Relaxed surfaces of AgPt3Sn4 (P-3m1)

Miller indices refer to the conventional cell with roughly a = 4.2 Å, c = 21.8 Å. A slab's termination, or an adsorbate's site, needn't be the most stable one. Unless it was free, the lattice is the bulk crystal's, which may come from another functional.

A (0001) slab (2 Ag, 6 Pt and 8 Sn atoms), relaxed in r2SCAN with the first 9 atoms held:
16
Lattice="4.2227 0 0 -2.1113 3.6569 0 0 0 34.7269" pbc="T T F"
Pt 0 2.438 11.395
Sn 2.111 1.219 12.721
Pt 0 2.438 14.114
Sn 0 0 15.383
Pt 0 2.438 16.873
Sn 2.111 1.219 17.891
Sn 0 2.438 19.752
Pt 2.111 1.219 20.77
Sn 0 0 22.26
Ag 2.111 1.219 7.418
Ag 0 2.438 8.612
Sn 0 0 10.14
Pt 2.111 1.219 23.541
Sn 0 2.438 24.849
Pt 2.111 1.219 26.303
Sn 0 0 27.287

A (0001) slab (2 Ag, 6 Pt and 8 Sn atoms), relaxed in r2SCAN:
16
Lattice="4.2227 0 0 -2.1113 3.6569 0 0 0 34.3965" pbc="T T F"
Sn 0 2.438 7.253
Pt 2.111 1.219 8.231
Sn 0 0 9.714
Pt 2.111 1.219 10.976
Sn 0 2.438 12.362
Pt 2.111 1.219 13.692
Sn 0 0 14.971
Ag 2.111 1.219 16.505
Ag 0 2.438 17.892
Sn 0 0 19.426
Pt 0 2.438 20.705
Sn 2.111 1.219 22.034
Pt 0 2.438 23.421
Sn 0 0 24.682
Pt 0 2.438 26.165
Sn 2.111 1.219 27.144

A (10-10) slab (6 Ag, 18 Pt and 24 Sn atoms), relaxed in r2SCAN with the first 20 atoms held:
48
Lattice="4.2227 0 0 0 21.8576 0 0 0 25.3708" pbc="T T F"
Sn 2.111 2.224 10.857
Sn 2.111 7.49 10.857
Sn 2.111 14.368 10.857
Sn 2.111 19.634 10.857
Ag 0 0.693 12.076
Pt 0 3.502 12.076
Pt 0 6.221 12.076
Pt 0 8.98 12.076
Sn 0 11.859 12.076
Sn 0 17.03 12.076
Sn 2.111 4.828 13.295
Sn 2.111 9.998 13.295
Pt 2.111 12.877 13.295
Pt 2.111 15.637 13.295
Pt 2.111 18.355 13.295
Ag 2.111 21.165 13.295
Sn 0 2.224 14.514
Sn 0 7.49 14.514
Sn 0 14.368 14.514
Sn 0 19.634 14.514
Sn 0 7.552 7.397
Sn 0 2.092 7.562
Sn 2.111 11.878 8.138
Pt 2.111 3.481 8.513
Pt 2.111 6.216 8.532
Pt 2.111 9.002 8.498
Ag 2.111 0.567 8.587
Sn 2.111 16.961 8.613
Sn 0 4.868 9.635
Sn 0 10.119 9.595
Pt 0 12.872 9.629
Ag 0 21.081 9.622
Pt 0 15.61 9.752
Pt 0 18.335 9.767
Pt 2.111 3.523 15.604
Pt 2.111 6.247 15.619
Ag 2.111 0.777 15.749
Pt 2.111 8.986 15.742
Sn 2.111 16.99 15.735
Sn 2.111 11.739 15.776
Sn 0 4.897 16.758
Pt 0 15.642 16.838
Ag 0 21.291 16.784
Pt 0 12.856 16.873
Pt 0 18.377 16.858
Sn 0 9.979 17.232
Sn 2.111 19.765 17.809
Sn 2.111 14.306 17.974

A (01-11) slab (6 Ag, 18 Pt and 24 Sn atoms), relaxed in r2SCAN with the first 18 atoms held:
48
Lattice="4.2227 0 0 -2.1113 22.1614 0 0 0 24.8294" pbc="T T F"
Sn 0 5.164 10.416
Sn 0 17.601 10.807
Sn 2.111 7.991 11.179
Ag 2.111 21.88 11.327
Sn 0 12.501 11.66
Pt 2.111 19.109 11.79
Sn 2.111 2.796 12.048
Pt 0 9.662 12.135
Pt 2.111 16.428 12.239
Pt 0 6.94 12.59
Pt 2.111 13.706 12.694
Sn 0 20.572 12.782
Pt 0 4.259 13.039
Sn 2.111 10.867 13.169
Ag 0 1.488 13.503
Sn 0 15.378 13.651
Sn 2.111 5.767 14.023
Sn 2.111 18.204 14.414
Sn 2.111 16.956 7.452
Sn 0 7.439 7.757
Sn 2.111 11.813 7.752
Ag 0 21.315 7.984
Pt 0 18.532 8.297
Sn 0 2.18 8.537
Pt 2.111 9.065 8.597
Pt 0 15.815 8.781
Pt 2.111 6.332 9.116
Pt 0 13.06 9.058
Sn 2.111 19.97 9.19
Pt 2.111 3.65 9.515
Sn 0 10.348 9.498
Ag 2.111 0.914 10.028
Sn 2.111 14.633 10.024
Ag 2.111 0.293 14.802
Sn 0 8.736 14.805
Sn 2.111 13.021 15.331
Pt 0 19.718 15.315
Sn 0 3.398 15.639
Pt 0 17.037 15.713
Pt 2.111 10.309 15.771
Pt 2.111 7.553 16.049
Pt 0 14.303 16.233
Sn 2.111 21.188 16.293
Pt 2.111 4.837 16.532
Ag 2.111 2.054 16.845
Sn 0 11.555 17.078
Sn 2.111 15.929 17.072
Sn 0 6.412 17.377

A (01-12) slab (6 Ag, 18 Pt and 24 Sn atoms), relaxed in r2SCAN with the first 18 atoms held:
48
Lattice="4.2227 0 0 0 23.0488 0 0 0 26.52" pbc="T T F"
Pt 2.111 3.708 11.649
Pt 2.111 19.341 11.559
Sn 0 20.94 12.31
Sn 0 5.352 12.384
Pt 2.111 16.763 12.422
Ag 2.111 1.044 12.54
Sn 0 12.794 12.465
Sn 2.111 8.263 12.695
Pt 2.111 14.146 13.298
Pt 0 10.064 13.378
Sn 0 15.946 13.981
Ag 0 0.117 14.136
Sn 2.111 11.416 14.211
Pt 0 7.446 14.254
Sn 2.111 18.857 14.292
Sn 2.111 3.269 14.366
Pt 0 20.501 15.027
Pt 0 4.869 15.117
Sn 2.111 16.475 7.626
Ag 0 20.982 7.807
Pt 0 18.156 8.254
Sn 2.111 11.468 8.7
Sn 2.111 19.674 8.872
Pt 0 15.57 9.133
Ag 0 0.178 9.237
Sn 0 7.197 9.408
Pt 0 12.9 9.805
Pt 2.111 8.915 9.964
Sn 2.111 14.607 10.526
Ag 2.111 21.996 10.555
Sn 0 10.316 10.67
Pt 2.111 6.304 10.915
Sn 0 17.644 10.896
Sn 0 2.213 10.971
Sn 2.111 6.53 15.774
Pt 0 17.9 15.769
Sn 2.111 22.043 15.787
Ag 0 2.181 15.96
Sn 2.111 13.883 16.009
Sn 0 9.581 16.157
Pt 0 15.282 16.712
Pt 2.111 11.277 16.871
Sn 2.111 17.018 17.271
Pt 2.111 8.593 17.547
Sn 0 4.492 17.845
Sn 0 12.72 17.968
Pt 2.111 5.968 18.386
Sn 0 7.687 19.04
